Relaxed structures: R-3m BaTiF6(10-10) on P21/c TaON(100)

1 cell of BaTiF6(10-10) on 2 of TaON(100), with [0001] along [011]; the film is strained by +1.2% and −2.4% in the plane and +1.1% along its normal. The learned potential PET-MAD placed the film on the substrate, for up to three pairs of terminations. DFT then relaxed up to 6 Å on each side of the interface, with the rest of the substrate held and the rest of the film rigid, and the same atoms of each slab alone.

The interface (9 Ba, 54 F, 32 N, 32 O, 32 Ta and 9 Ti atoms), relaxed in r2SCAN+rVV10:
168
Lattice="5.0313 5.1739 0 -5.0313 5.1739 0 0 0 53.76" pbc="T T F"
O 1.349 2.797 6.977
O -3.862 5.383 6.978
O 1.169 5.383 6.978
O 1.348 7.971 6.977
Ta 0.358 3.987 8.123
Ta -2.874 6.575 8.12
Ta 2.157 6.575 8.12
Ta 0.358 9.161 8.123
N -1.252 2.757 8.713
N -1.264 5.346 8.71
N 3.767 5.346 8.71
N -1.252 7.931 8.713
N 1.22 2.645 9.465
N -3.737 5.233 9.465
N 1.295 5.233 9.465
N 1.22 7.819 9.465
Ta -0.277 1.399 10.079
Ta -2.238 3.986 10.078
Ta 2.793 3.986 10.078
Ta -0.277 6.573 10.079
O -1.636 2.288 11.205
O -0.88 4.875 11.204
O 4.152 4.875 11.204
O -1.636 7.462 11.205
O 0.858 1.373 11.858
O -3.372 3.96 11.857
O 1.659 3.96 11.857
O 0.857 6.547 11.858
Ta 0.225 4.829 12.962
Ta -2.74 7.416 12.962
Ta 2.291 7.416 12.962
Ta 0.225 10.003 12.962
N -1.226 3.582 13.693
N -1.29 6.169 13.693
N 3.742 6.169 13.693
N -1.226 8.756 13.693
N 1.226 3.473 14.252
N -3.742 6.06 14.252
N 1.29 6.06 14.252
N 1.226 8.647 14.252
Ta -0.225 2.226 14.984
Ta -2.291 4.813 14.984
Ta 2.74 4.813 14.984
Ta -0.225 7.4 14.984
O -1.652 3.083 16.108
O -0.864 5.67 16.108
O 4.168 5.67 16.108
O -1.652 8.257 16.108
O 0.864 2.208 16.726
O -3.379 4.795 16.726
O 1.652 4.795 16.726
O 0.864 7.382 16.726
Ta 0.225 0.478 17.85
Ta -2.74 3.065 17.85
Ta 2.291 3.065 17.85
Ta 0.225 5.652 17.85
N -1.29 1.818 18.581
N -1.226 4.405 18.581
N 3.805 4.405 18.581
N -1.29 6.992 18.581
N 1.29 1.709 19.14
N -3.805 4.296 19.14
N 1.226 4.296 19.14
N 1.29 6.883 19.14
Ta -0.225 3.049 19.872
Ta -2.291 5.636 19.872
Ta 2.74 5.636 19.872
Ta -0.225 8.223 19.872
O -0.863 1.321 20.994
O -1.655 3.903 20.992
O 3.371 3.906 20.982
O -0.85 6.49 20.98
O 0.864 3.018 21.628
O -3.384 5.612 21.63
O 1.638 5.6 21.615
O 0.886 8.195 21.615
Ta 0.248 1.302 22.749
Ta 2.248 3.887 22.738
Ta 0.274 6.477 22.741
Ta -2.763 3.884 22.751
N -1.295 7.81 23.341
N -1.275 2.652 23.437
N -1.204 5.229 23.389
N 3.776 5.24 23.384
N 1.293 2.541 24.104
N -3.822 5.125 24.082
N 1.239 5.13 24.097
N 1.297 7.718 24.075
Ta -2.185 6.495 24.69
Ta -0.35 9.067 24.679
Ta -0.314 3.931 24.758
Ta 2.853 6.48 24.764
O -1.626 4.896 25.816
O -1.08 7.539 25.82
O -0.988 2.372 25.885
O 3.702 4.975 25.874
F 1.623 6.667 26.555
F 0.77 4.261 26.835
Ti 0.943 5.701 28.09
F -0.846 5.883 28.073
Ba -1.598 3.239 28.227
F 2.733 5.56 28.624
F 2.367 2.449 28.85
F 0.965 7.41 28.885
F -3.35 4.92 29.263
F 0.599 4.587 29.541
F -0.024 1.562 29.56
Ti -3.308 6.569 30.198
Ba -0.806 9.138 30.226
F -1.552 6.256 30.784
F -1.676 3.138 30.943
F 1.726 2.941 31.245
F 2.693 5.74 31.591
F 0.87 7.524 31.643
F -4.054 5.63 31.66
Ba 0.079 4.829 32.373
Ti 2.573 7.432 32.401
F -0.798 9.069 33.041
F -2.507 3.966 33.15
F -0.762 2.082 33.151
F 1.725 3.27 33.771
F -1.56 6.565 33.77
F 1.765 6.633 33.879
Ba -4.128 5.698 34.533
Ti -1.614 8.283 34.532
F 0.041 4.757 35.185
F 3.363 4.829 35.293
F 0.077 8.118 35.294
F -0.721 2.254 35.913
F -2.468 4.132 35.914
F -2.428 7.495 36.023
Ti -0.775 3.971 36.676
Ba 1.742 6.56 36.677
F -4.152 5.62 37.328
F 0.915 3.807 37.438
F -0.83 5.691 37.436
F 3.402 4.995 38.058
F 0.117 8.29 38.057
F -1.589 3.183 38.166
Ba -2.451 7.423 38.82
Ti 0.063 10.008 38.819
F 1.718 6.482 39.471
F 0.009 1.379 39.58
F -3.277 4.669 39.581
F 0.956 3.978 40.2
F -0.791 5.857 40.201
F -0.751 9.22 40.31
Ti 0.901 5.696 40.947
Ba -1.612 3.088 41.023
F 2.583 5.572 41.731
F -2.451 7.435 41.727
F 0.799 7.401 41.718
F 0.091 1.53 42.332
F -3.091 4.904 42.312
F 0.095 4.888 42.443
Ba -0.737 9.158 43.119
Ti -3.287 6.551 43.17
F -1.687 3.018 43.806
F 1.638 3.074 44.005
F -1.601 6.472 44.006
F -4.123 5.661 44.516
F 2.751 5.681 44.578
F 0.883 7.586 44.591
Ba 0.082 4.836 45.122
Ti 2.625 7.431 45.406
F -0.702 2.197 46.057
F -2.458 3.957 46.092
F 1.717 6.512 46.73

The strained slab of R-3m BaTiF6(10-10) alone (9 Ba, 54 F and 9 Ti atoms), relaxed in r2SCAN+rVV10:
72
Lattice="5.0313 5.1739 0 -5.0313 5.1739 0 0 0 33.6" pbc="T T F"
F 1.749 6.599 6.773
F 0.918 3.977 7.407
F -0.859 5.723 7.462
Ti 0.857 5.676 8.103
Ba -1.627 3.094 8.36
F 2.604 5.533 8.906
F 0.732 7.421 8.935
F -2.449 7.462 8.969
F 0.055 1.463 9.481
F -3.177 4.86 9.478
F 0.149 4.902 9.697
Ti -3.284 6.56 10.311
Ba -0.806 9.129 10.385
F -1.643 3.041 11.032
F -1.627 6.405 11.14
F 1.551 3.029 11.174
F -4.116 5.674 11.757
F 2.682 5.703 11.764
F 0.896 7.533 11.753
Ba 0.064 4.843 12.477
Ti 2.581 7.411 12.532
F -0.794 9.058 13.166
F -0.758 2.071 13.276
F -2.503 3.956 13.274
F 1.729 3.259 13.896
F -1.556 6.555 13.895
F 1.768 6.622 14.005
Ba -4.125 5.687 14.658
Ti -1.611 8.272 14.657
F 0.044 4.746 15.31
F 3.367 4.818 15.418
F 0.08 8.107 15.419
F -0.718 2.243 16.038
F -2.464 4.122 16.039
F -2.425 7.484 16.148
Ti -0.772 3.961 16.801
Ba 1.745 6.55 16.802
F -4.149 5.609 17.453
F 0.919 3.796 17.563
F -0.826 5.68 17.561
F 3.406 4.984 18.183
F 0.121 8.279 18.182
F -1.586 3.173 18.291
Ba -2.448 7.412 18.945
Ti 0.067 9.997 18.944
F 1.721 6.471 19.596
F 0.013 1.369 19.705
F -3.274 4.658 19.706
F 0.959 3.968 20.325
F -0.787 5.846 20.326
F -0.748 9.209 20.435
Ba -1.609 3.077 21.148
Ti 0.905 5.685 21.072
F 0.802 7.39 21.843
F 2.587 5.562 21.856
F -2.447 7.424 21.852
F -3.088 4.894 22.437
F 0.094 1.519 22.457
F 0.099 4.878 22.568
Ba -0.734 9.148 23.244
Ti -3.283 6.541 23.295
F -1.684 3.007 23.931
F 1.642 3.063 24.131
F -1.597 6.462 24.131
F -4.119 5.65 24.641
F 2.754 5.67 24.703
F 0.887 7.576 24.716
Ba 0.086 4.826 25.247
Ti 2.628 7.42 25.531
F -0.699 2.186 26.182
F -2.455 3.946 26.217
F 1.72 6.501 26.855
